Relaxed crystal structures

BaPb2 (P-3m1), relaxed in r2SCAN:
{"group": "P-3m1", "cell": {"a": 4.92, "c": 5.443}, "sites": [["Ba", "1a", 0, 0, 0], ["Pb", "2d", "1/3", "2/3", 0.3837]]}

RaPb2 (P-3m1), relaxed in r2SCAN:
{"group": "P-3m1", "cell": {"a": 4.962, "c": 5.691}, "sites": [["Ra", "1a", 0, 0, 0], ["Pb", "2d", "1/3", "2/3", 0.3909]]}

BaPb2 (Pnma), relaxed in r2SCAN:
{"group": "Pnma", "cell": {"a": 10.015, "b": 7.454, "c": 12.471}, "sites": [["Ba", "4c", 0.0185, 0.25, 0.686], ["Ba", "4c", 0.8554, 0.25, 0.0891], ["Pb", "4c", 0.4469, 0.25, 0.1042], ["Pb", "4c", 0.1925, 0.25, 0.9456], ["Pb", "8d", 0.1881, 0.0432, 0.1602]]}

BaPb2 (P63/mmc), relaxed in r2SCAN:
{"group": "P6_3/mmc", "cell": {"a": 4.952, "c": 10.992}, "sites": [["Ba", "2b", 0, 0, 0.25], ["Pb", "4f", "1/3", "2/3", 0.0561]]}

BaPb2 (R-3m), relaxed in r2SCAN:
{"group": "R-3m", "cell": {"a": 4.808, "c": 18.357}, "sites": [["Ba", "3a", 0, 0, 0], ["Pb", "6c", 0, 0, 0.2048]]}
